Relaxed structures: Pb2CdO2I2

In a sheet of Pb2CdO2I2, one O atom in 10 was replaced by N or F. All runs used one cell of 35 atoms, in which the atoms and the in-plane lattice relaxed.

A sheet of Pb2CdO2I2, relaxed in r2SCAN:
35
Lattice="-9.0906 7.6772 0 -2.893 -11.5416 0 0 0 17.6471" pbc="T T F"
I -3.011 -9.458 6.572
I -4.251 -5.614 6.572
I -5.49 -1.77 6.572
I -6.73 2.073 6.572
I -7.969 5.917 6.572
Pb -7.536 -6.674 7.338
Pb -8.776 -2.83 7.338
Pb -2.164 -2.82 7.338
Pb -10.015 1.014 7.338
Pb -3.404 1.024 7.338
O -6.188 -8.361 8.397
O -7.428 -4.517 8.397
O -8.667 -0.673 8.397
O -2.056 -0.663 8.397
O -9.907 3.17 8.397
Cd -4.132 -7.698 8.824
Cd -5.372 -3.854 8.824
Cd -6.612 -0.01 8.824
Cd 0 0 8.824
Cd -7.851 3.833 8.824
O -2.077 -7.035 9.25
O -9.928 -3.201 9.25
O -3.316 -3.191 9.25
O -4.556 0.653 9.25
O -5.795 4.496 9.25
Pb -8.58 -4.889 10.31
Pb -1.968 -4.878 10.31
Pb -9.819 -1.045 10.31
Pb -3.208 -1.034 10.31
Pb -4.447 2.809 10.31
I -4.014 -9.781 11.075
I -5.254 -5.938 11.075
I -6.493 -2.094 11.075
I -7.733 1.75 11.075
I -8.972 5.594 11.075

A sheet of Pb2CdO2I2, relaxed in PBEsol:
35
Lattice="-8.9788 7.6263 0 -2.8319 -11.435 0 0 0 17.6471" pbc="T T F"
I -2.937 -9.365 6.591
I -4.166 -5.552 6.591
I -5.396 -1.74 6.591
I -6.625 2.072 6.591
I -7.855 5.884 6.591
Pb -7.427 -6.604 7.325
Pb -8.656 -2.792 7.325
Pb -2.136 -2.793 7.325
Pb -9.886 1.021 7.325
Pb -3.366 1.019 7.325
O -6.087 -8.276 8.383
O -7.317 -4.464 8.383
O -8.546 -0.652 8.383
O -2.026 -0.653 8.383
O -9.776 3.161 8.383
Cd -4.061 -7.623 8.824
Cd -5.291 -3.81 8.824
Cd -6.52 0.002 8.824
Cd 0 0 8.824
Cd -7.749 3.814 8.824
O -2.035 -6.969 9.264
O -9.785 -3.155 9.264
O -3.265 -3.157 9.264
O -4.494 0.655 9.264
O -5.723 4.467 9.264
Pb -8.445 -4.828 10.322
Pb -1.925 -4.829 10.322
Pb -9.674 -1.015 10.322
Pb -3.154 -1.017 10.322
Pb -4.384 2.795 10.322
I -3.956 -9.693 11.057
I -5.186 -5.881 11.057
I -6.415 -2.069 11.057
I -7.644 1.744 11.057
I -8.874 5.556 11.057

A sheet of Pb2CdO2I2, relaxed in r2SCAN+rVV10:
35
Lattice="-9.0315 7.6035 0 -2.888 -11.4473 0 0 0 17.6471" pbc="T T F"
I -3.004 -9.381 6.576
I -4.233 -5.571 6.576
I -5.461 -1.761 6.576
I -6.69 2.049 6.576
I -7.919 5.859 6.576
Pb -7.501 -6.625 7.331
Pb -8.73 -2.815 7.331
Pb -2.156 -2.798 7.331
Pb -9.958 0.995 7.331
Pb -3.384 1.012 7.331
O -6.164 -8.297 8.398
O -7.392 -4.487 8.398
O -8.621 -0.677 8.398
O -2.047 -0.66 8.398
O -9.85 3.133 8.398
Cd -4.117 -7.637 8.824
Cd -5.345 -3.827 8.824
Cd -6.574 -0.017 8.824
Cd 0 0 8.824
Cd -7.803 3.793 8.824
O -2.07 -6.977 9.249
O -9.873 -3.184 9.249
O -3.299 -3.167 9.249
O -4.527 0.643 9.249
O -5.756 4.453 9.249
Pb -8.535 -4.856 10.317
Pb -1.961 -4.839 10.317
Pb -9.764 -1.045 10.317
Pb -3.19 -1.029 10.317
Pb -4.418 2.782 10.317
I -4.001 -9.703 11.071
I -5.23 -5.893 11.071
I -6.458 -2.083 11.071
I -7.687 1.727 11.071
I -8.916 5.538 11.071

N substituting for O in a sheet of Pb2CdO2I2, 1 in 10, spin-polarized, relaxed in r2SCAN:
35
Lattice="-9.1058 7.6775 0 -2.9051 -11.5508 0 0 0 17.6471" pbc="T T F"
I -5.423 -1.792 6.517
I -6.688 2.131 6.517
I -3.03 -9.468 6.584
I -4.279 -5.62 6.579
I -7.996 5.907 6.579
Pb -7.567 -6.671 7.332
Pb -2.173 -2.838 7.332
Pb -3.411 1.023 7.309
Pb -8.767 -2.809 7.409
Pb -9.996 1.003 7.409
O -6.228 -8.365 8.376
O -7.455 -4.48 8.419
N -8.623 -0.658 8.435
O -2.076 -0.681 8.376
O -9.907 3.127 8.419
Cd -4.174 -7.691 8.79
Cd -5.385 -3.838 8.83
Cd -6.583 0 8.78
Cd -0.015 -0.028 8.79
Cd -7.853 3.815 8.83
O -4.56 0.652 9.228
O -2.127 -7.042 9.277
O -9.986 -3.232 9.277
O -3.316 -3.206 9.254
O -5.804 4.511 9.254
Pb -8.609 -4.899 10.331
Pb -1.983 -4.885 10.331
Pb -9.922 -1.077 10.303
Pb -3.216 -1.041 10.295
Pb -4.458 2.811 10.295
I -4.029 -9.79 11.059
I -5.288 -5.95 11.065
I -6.503 -2.103 11.089
I -7.746 1.753 11.089
I -9.008 5.586 11.065

N substituting for O in a sheet of Pb2CdO2I2, 1 in 10, spin-polarized, relaxed in PBEsol:
35
Lattice="-8.9733 7.616 0 -2.8335 -11.4234 0 0 0 17.6471" pbc="T T F"
I -5.326 -1.763 6.53
I -6.58 2.127 6.53
I -2.937 -9.355 6.583
I -4.182 -5.549 6.593
I -7.864 5.868 6.593
Pb -7.437 -6.574 7.316
Pb -2.131 -2.818 7.316
Pb -3.38 1.012 7.29
Pb -8.631 -2.729 7.395
Pb -9.828 0.98 7.395
O -6.11 -8.27 8.355
O -7.322 -4.406 8.403
O -2.045 -0.665 8.355
N -8.496 -0.638 8.428
O -9.744 3.106 8.403
Cd -4.087 -7.609 8.787
Cd -5.287 -3.783 8.83
Cd -6.502 0.005 8.807
Cd -0.017 -0.02 8.787
Cd -7.729 3.789 8.83
O -4.505 0.649 9.236
O -2.072 -6.969 9.29
O -9.815 -3.17 9.29
O -3.251 -3.167 9.267
O -5.717 4.479 9.267
Pb -8.451 -4.817 10.343
Pb -1.927 -4.836 10.343
Pb -9.713 -1.03 10.322
Pb -3.155 -1.02 10.302
Pb -4.384 2.792 10.302
I -3.961 -9.685 11.04
I -5.201 -5.886 11.046
I -8.888 5.546 11.046
I -6.4 -2.083 11.101
I -7.639 1.76 11.101

N substituting for O in a sheet of Pb2CdO2I2, 1 in 10, spin-polarized, relaxed in r2SCAN+rVV10:
35
Lattice="-9.0441 7.6052 0 -2.8973 -11.456 0 0 0 17.6471" pbc="T T F"
I -5.399 -1.782 6.52
I -6.652 2.104 6.52
I -3.017 -9.39 6.589
I -4.255 -5.577 6.583
I -7.941 5.853 6.583
Pb -7.526 -6.618 7.325
Pb -2.16 -2.818 7.325
Pb -3.39 1.011 7.302
Pb -8.719 -2.792 7.402
Pb -9.937 0.985 7.402
O -6.198 -8.302 8.378
O -7.414 -4.452 8.419
N -8.577 -0.661 8.437
O -2.066 -0.676 8.378
O -9.847 3.094 8.419
Cd -4.155 -7.631 8.794
Cd -5.356 -3.809 8.826
Cd -6.546 -0.006 8.784
Cd -0.015 -0.027 8.794
Cd -7.801 3.775 8.826
O -4.531 0.643 9.227
O -2.118 -6.981 9.278
O -9.924 -3.215 9.278
O -3.297 -3.181 9.251
O -5.763 4.468 9.251
Pb -8.56 -4.866 10.339
Pb -1.975 -4.845 10.339
Pb -9.856 -1.074 10.309
Pb -3.197 -1.035 10.301
Pb -4.429 2.784 10.301
I -4.011 -9.711 11.055
I -5.258 -5.903 11.061
I -6.466 -2.092 11.086
I -7.699 1.733 11.086
I -8.946 5.531 11.061

F substituting for O in a sheet of Pb2CdO2I2, 1 in 10, relaxed in r2SCAN:
35
Lattice="-9.1473 7.769 0 -2.8853 -11.6493 0 0 0 17.6471" pbc="T T F"
I -3.013 -9.547 6.593
I -4.238 -5.636 6.593
I -7.985 5.982 6.593
I -5.537 -1.758 6.667
I -6.773 2.076 6.667
Pb -7.538 -6.794 7.329
Pb -8.803 -3.078 7.265
Pb -2.192 -2.775 7.329
Pb -10.196 1.239 7.265
Pb -3.372 1.057 7.371
O -6.183 -8.426 8.417
O -7.464 -4.603 8.378
F -8.677 -0.654 8.37
O -2.046 -0.659 8.417
O -9.999 3.258 8.378
Cd -4.131 -7.758 8.819
Cd -12.023 -3.882 8.819
Cd -5.404 -3.884 8.836
Cd -7.908 3.879 8.836
Cd -6.544 0.034 8.881
O -2.063 -7.104 9.214
O -9.962 -3.205 9.214
O -3.332 -3.194 9.251
O -4.487 0.697 9.308
O -5.823 4.529 9.251
Pb -8.62 -4.979 10.295
Pb -2.01 -4.88 10.295
Pb -9.998 -1.08 10.285
Pb -3.207 -1.048 10.331
Pb -4.468 2.86 10.331
I -6.551 -2.083 11.014
I -7.786 1.747 11.014
I -3.967 -9.854 11.087
I -5.268 -5.974 11.053
I -9.018 5.654 11.053

F substituting for O in a sheet of Pb2CdO2I2, 1 in 10, relaxed in PBEsol:
35
Lattice="-9.0308 7.7144 0 -2.8226 -11.5368 0 0 0 17.6471" pbc="T T F"
I -2.923 -9.444 6.62
I -4.154 -5.574 6.609
I -7.87 5.947 6.609
I -5.449 -1.725 6.696
I -6.672 2.067 6.696
Pb -7.428 -6.713 7.315
Pb -8.682 -3.02 7.254
Pb -2.161 -2.755 7.315
Pb -10.052 1.229 7.254
Pb -3.332 1.051 7.361
F -8.579 -0.641 8.329
O -6.079 -8.334 8.403
O -7.343 -4.55 8.364
O -2.014 -0.652 8.403
O -9.859 3.253 8.364
Cd -4.056 -7.678 8.822
Cd -11.842 -3.825 8.822
Cd -5.317 -3.845 8.837
Cd -7.803 3.865 8.837
Cd -6.456 0.043 8.888
O -2.017 -7.029 9.232
O -9.807 -3.16 9.232
O -3.281 -3.161 9.261
O -4.419 0.7 9.322
O -5.751 4.499 9.261
Pb -8.479 -4.908 10.306
Pb -1.96 -4.834 10.306
Pb -9.841 -1.048 10.302
Pb -3.149 -1.032 10.342
Pb -4.401 2.848 10.342
I -5.195 -5.915 11.036
I -6.472 -2.055 10.991
I -7.695 1.737 10.991
I -8.914 5.616 11.036
I -3.91 -9.762 11.065

F substituting for O in a sheet of Pb2CdO2I2, 1 in 10, relaxed in r2SCAN+rVV10:
35
Lattice="-9.0805 7.6878 0 -2.8785 -11.5443 0 0 0 17.6471" pbc="T T F"
I -2.992 -9.458 6.598
I -4.216 -5.591 6.593
I -7.929 5.921 6.593
I -5.51 -1.751 6.668
I -6.735 2.048 6.668
Pb -7.497 -6.736 7.32
Pb -8.748 -3.047 7.259
Pb -2.18 -2.755 7.32
Pb -10.12 1.209 7.259
Pb -3.351 1.043 7.363
O -6.153 -8.355 8.418
O -7.419 -4.57 8.381
F -8.628 -0.659 8.377
O -2.034 -0.655 8.418
O -9.931 3.221 8.381
Cd -4.11 -7.691 8.82
Cd -11.948 -3.857 8.82
Cd -5.371 -3.86 8.836
Cd -7.854 3.842 8.836
Cd -6.505 0.025 8.879
O -2.05 -7.04 9.216
O -9.896 -3.182 9.216
O -3.314 -3.168 9.247
O -5.781 4.481 9.247
O -4.458 0.685 9.302
Pb -8.568 -4.937 10.303
Pb -1.998 -4.84 10.303
Pb -9.932 -1.08 10.306
Pb -3.187 -1.042 10.338
Pb -4.436 2.83 10.338
I -6.514 -2.074 11.008
I -7.738 1.724 11.008
I -3.96 -9.77 11.082
I -5.241 -5.928 11.052
I -8.957 5.595 11.052
